Relaxed point defects in PbPa2O6 (Immm)

Each is one defect in a periodic cell, named by the atoms that it adds and removes. Nearby atoms may have rearranged, and its site needn't be the most stable one. Unless it was free, the lattice is the bulk crystal's, which may come from another functional.

One O vacancy (O53Pa18Pb9, net moment 1.7 μB), relaxed in r2SCAN:
80
Lattice="0 -11.3577 0 5.8519 5.6788 -8.4263 23.4075 11.3577 -16.8527" pbc="T T T"
O 27.361 5.679 -23.681
O 25.358 3.656 -21.184
O 25.358 7.702 -21.184
O 23.417 9.323 -20.918
O 25.358 11.358 -20.911
O 23.417 13.393 -20.918
Pb 25.358 5.679 -19.686
Pa 25.358 9.479 -19.67
Pa 25.358 13.237 -19.67
Pa 21.468 1.867 -19.6
Pa 21.468 9.491 -19.6
O 23.41 2.02 -18.319
O 23.41 9.338 -18.319
O 21.544 11.358 -18.327
O 21.455 3.659 -18.165
O 23.321 5.679 -18.157
O 21.455 7.699 -18.165
O 19.506 5.679 -18.009
Pa 23.397 3.812 -16.884
Pa 23.397 7.546 -16.884
Pb 19.506 0 -16.798
Pa 19.506 3.8 -16.814
Pa 19.506 7.558 -16.814
O 17.565 3.644 -15.566
O 21.447 3.644 -15.566
O 19.506 5.679 -15.573
O 17.565 7.714 -15.566
O 21.447 7.714 -15.566
O 17.503 0 -15.255
O 19.506 2.024 -15.301
O 15.585 2.084 -15.333
O 15.585 9.274 -15.333
O 19.506 9.334 -15.301
Pa 17.538 -1.883 -14.029
O 13.654 0 -14.02
Pa 17.538 1.883 -14.029
Pa 13.654 2.135 -14.028
Pb 13.654 5.679 -14.029
Pb 17.558 5.679 -14.029
Pa 13.654 9.223 -14.028
O 17.503 0 -12.803
O 15.585 -2.084 -12.724
O 15.585 2.084 -12.724
O 13.654 3.736 -12.424
O 11.701 5.679 -12.376
O 15.608 5.679 -12.376
O 13.654 7.622 -12.424
Pa 11.693 -3.812 -11.174
Pb 11.726 0 -11.237
Pb 15.583 0 -11.237
Pa 11.693 3.812 -11.174
O 9.751 -3.659 -9.892
O 13.654 -3.661 -9.867
O 9.751 3.659 -9.892
O 13.654 3.661 -9.867
O 11.617 5.679 -9.9
O 7.802 -2.017 -9.764
O 7.802 2.017 -9.764
O 11.706 -2.02 -9.739
O 9.839 0 -9.731
O 11.706 2.02 -9.739
Pa 9.764 -1.867 -8.458
Pa 9.764 1.867 -8.458
Pb 5.874 -5.679 -8.395
Pb 9.731 -5.679 -8.395
O 5.849 0 -7.255
O 9.756 0 -7.255
O 7.802 -1.943 -7.208
O 7.802 1.943 -7.208
O 5.872 -3.595 -6.907
O 5.872 3.595 -6.907
Pa 3.919 -7.562 -5.603
Pa 3.919 -3.795 -5.603
Pb 3.899 0 -5.602
O 3.954 -5.679 -4.376
O 5.871 -7.763 -4.298
O 5.871 -3.595 -4.298
O 3.891 -2.035 -4.065
O 3.891 2.035 -4.065
O 1.951 0 -1.622
